Relaxed surfaces of Ca7Bi3O2 (Cmmm)

Miller indices refer to the conventional cell with roughly a = 4.8 Å, b = 27.1 Å, c = 4.7 Å. A slab's termination, or an adsorbate's site, needn't be the most stable one. Unless it was free, the lattice is the bulk crystal's, which may come from another functional.

A (010) slab (3 Bi, 7 Ca and 2 O atoms), relaxed in RPBE:
12
Lattice="4.6688 0 0 0 4.814 0 0 0 25.511" pbc="T T F"
Ca 0 0 7.148
Bi 2.334 2.407 7.612
Ca 2.334 0 10.08
Ca 0 2.407 10.123
O 0 0 10.344
Ca 0 0 12.756
Bi 2.334 2.407 12.756
O 0 0 15.167
Ca 2.334 0 15.431
Ca 0 2.407 15.388
Bi 2.334 2.407 17.899
Ca 0 0 18.363

A (010) slab with H added as an adsorbate (6 Bi, 14 Ca, 1 H and 4 O atoms), relaxed in RPBE with the first 14 atoms held:
25
Lattice="4.6688 4.814 0 -4.6688 4.814 0 0 0 25.511" pbc="T T F"
Ca 0 0 5.898
Ca 0 4.814 5.898
Bi -2.334 2.407 6.362
Bi 2.334 2.407 6.362
Ca -2.334 4.814 8.83
Ca 2.334 4.814 8.83
Ca 0 2.407 8.873
Ca 0 7.221 8.873
O 0 0 9.094
O 0 4.814 9.094
Ca 0 0 11.506
Bi -2.334 2.407 11.506
Bi 2.334 2.407 11.506
Ca 0 4.814 11.506
O -4.652 4.814 13.818
O -0.014 4.814 13.818
Ca 0 2.407 14.215
Ca -2.333 4.814 14.215
Ca 2.336 4.814 14.248
Ca 0 7.221 14.215
Bi 2.335 2.548 16.567
Bi 2.335 7.08 16.567
Ca -4.156 4.814 17.612
Ca -0.503 4.814 17.607
H -2.328 4.814 18.893

A (010) slab with H added as an adsorbate (6 Bi, 14 Ca, 1 H and 4 O atoms), relaxed in RPBE with the first 14 atoms held:
25
Lattice="4.6688 4.814 0 -4.6688 4.814 0 0 0 25.511" pbc="T T F"
Ca 0 0 5.898
Ca 0 4.814 5.898
Bi -2.334 2.407 6.362
Bi 2.334 2.407 6.362
Ca -2.334 4.814 8.83
Ca 2.334 4.814 8.83
Ca 0 2.407 8.873
Ca 0 7.221 8.873
O 0 0 9.094
O 0 4.814 9.094
Ca 0 0 11.506
Bi -2.334 2.407 11.506
Bi 2.334 2.407 11.506
Ca 0 4.814 11.506
O 0.001 0.002 13.807
O -0.001 4.814 13.87
Ca 0.002 2.398 14.184
Ca 0 7.23 14.186
Ca -2.35 4.817 14.25
Ca 2.349 4.816 14.255
Bi 2.336 2.415 16.552
Bi 2.331 7.217 16.554
Ca -0.027 4.803 17.286
Ca -4.649 4.826 17.619
H -4.411 4.904 19.608

A (010) slab with OH added as an adsorbate (6 Bi, 14 Ca, 1 H and 5 O atoms), relaxed in RPBE with the first 14 atoms held:
26
Lattice="4.6688 4.814 0 -4.6688 4.814 0 0 0 25.511" pbc="T T F"
Ca 0 0 5.898
Ca 0 4.814 5.898
Bi -2.334 2.407 6.362
Bi 2.334 2.407 6.362
Ca -2.334 4.814 8.83
Ca 2.334 4.814 8.83
Ca 0 2.407 8.873
Ca 0 7.221 8.873
O 0 0 9.094
O 0 4.814 9.094
Ca 0 0 11.506
Bi -2.334 2.407 11.506
Bi 2.334 2.407 11.506
Ca 0 4.814 11.506
O -4.65 4.815 13.808
O -0.017 4.815 13.811
Ca 0.003 2.405 14.23
Ca -2.333 4.812 14.228
Ca 2.337 4.819 14.243
Ca -0.001 7.22 14.23
Bi 2.337 2.566 16.567
Bi 2.338 7.057 16.567
Ca -0.507 4.778 17.649
Ca -4.12 4.781 17.67
O -2.306 4.854 19.064
H -2.302 5.657 19.614

A (010) slab with OH added as an adsorbate (6 Bi, 14 Ca, 1 H and 5 O atoms), relaxed in RPBE with the first 14 atoms held:
26
Lattice="4.6688 4.814 0 -4.6688 4.814 0 0 0 25.511" pbc="T T F"
Ca 0 0 5.898
Ca 0 4.814 5.898
Bi -2.334 2.407 6.362
Bi 2.334 2.407 6.362
Ca -2.334 4.814 8.83
Ca 2.334 4.814 8.83
Ca 0 2.407 8.873
Ca 0 7.221 8.873
O 0 0 9.094
O 0 4.814 9.094
Ca 0 0 11.506
Bi -2.334 2.407 11.506
Bi 2.334 2.407 11.506
Ca 0 4.814 11.506
O 0 0.002 13.801
O 0 4.815 13.891
Ca 0 2.395 14.183
Ca -2.358 4.816 14.25
Ca 2.358 4.816 14.25
Ca 0 7.237 14.183
Bi -2.336 2.41 16.545
Bi 2.337 2.411 16.546
Ca 0 4.813 17.19
Ca 0.002 0.013 17.709
O 0.013 0.059 19.711
H 0.018 0.086 20.673

A (010) slab (6 Bi, 14 Ca and 4 O atoms), relaxed in RPBE with the first 14 atoms held:
24
Lattice="4.6688 4.814 0 -4.6688 4.814 0 0 0 25.511" pbc="T T F"
Ca 0 0 5.898
Ca 0 4.814 5.898
Bi -2.334 2.407 6.362
Bi 2.334 2.407 6.362
Ca -2.334 4.814 8.83
Ca 2.334 4.814 8.83
Ca 0 2.407 8.873
Ca 0 7.221 8.873
O 0 0 9.094
O 0 4.814 9.094
Ca 0 0 11.506
Bi -2.334 2.407 11.506
Bi 2.334 2.407 11.506
Ca 0 4.814 11.506
O 0 -0.001 13.905
O -0.001 4.813 13.905
Ca 0.001 2.404 14.135
Ca 0.001 7.221 14.135
Ca -2.337 4.815 14.176
Ca 2.334 4.815 14.173
Bi -2.334 2.408 16.642
Bi 2.334 2.406 16.642
Ca 0.003 4.814 17.119
Ca 4.665 4.814 17.118

A (010) slab with N added as an adsorbate (6 Bi, 14 Ca, 1 N and 4 O atoms), relaxed in RPBE with the first 14 atoms held:
25
Lattice="4.6688 4.814 0 -4.6688 4.814 0 0 0 25.511" pbc="T T F"
Ca 0 0 5.898
Ca 0 4.814 5.898
Bi -2.334 2.407 6.362
Bi 2.334 2.407 6.362
Ca -2.334 4.814 8.83
Ca 2.334 4.814 8.83
Ca 0 2.407 8.873
Ca 0 7.221 8.873
O 0 0 9.094
O 0 4.814 9.094
Ca 0 0 11.506
Bi -2.334 2.407 11.506
Bi 2.334 2.407 11.506
Ca 0 4.814 11.506
O 0.002 4.814 13.804
O 4.662 4.814 13.801
Ca -0.001 2.408 14.217
Ca 2.334 4.814 14.193
Ca -0.001 7.22 14.217
Ca -2.337 4.814 14.336
N -2.338 4.814 16.584
Bi 2.333 2.693 16.671
Bi 2.333 6.935 16.671
Ca -4.394 4.814 17.342
Ca -0.28 4.814 17.339

A (010) slab with N added as an adsorbate (6 Bi, 14 Ca, 1 N and 4 O atoms), relaxed in RPBE with the first 14 atoms held:
25
Lattice="4.6688 4.814 0 -4.6688 4.814 0 0 0 25.511" pbc="T T F"
Ca 0 0 5.898
Ca 0 4.814 5.898
Bi -2.334 2.407 6.362
Bi 2.334 2.407 6.362
Ca -2.334 4.814 8.83
Ca 2.334 4.814 8.83
Ca 0 2.407 8.873
Ca 0 7.221 8.873
O 0 0 9.094
O 0 4.814 9.094
Ca 0 0 11.506
Bi -2.334 2.407 11.506
Bi 2.334 2.407 11.506
Ca 0 4.814 11.506
O 0.044 4.809 13.859
O 4.625 4.809 13.859
Ca -2.334 5.117 14.093
Ca 2.334 4.425 14.225
Ca -0.461 2.397 14.337
Ca 0.461 7.211 14.337
N -2.334 3.49 15.648
Bi 2.334 2.415 16.716
Ca -4.148 4.454 16.935
Ca -0.521 4.454 16.935
Bi 2.334 6.372 17.02
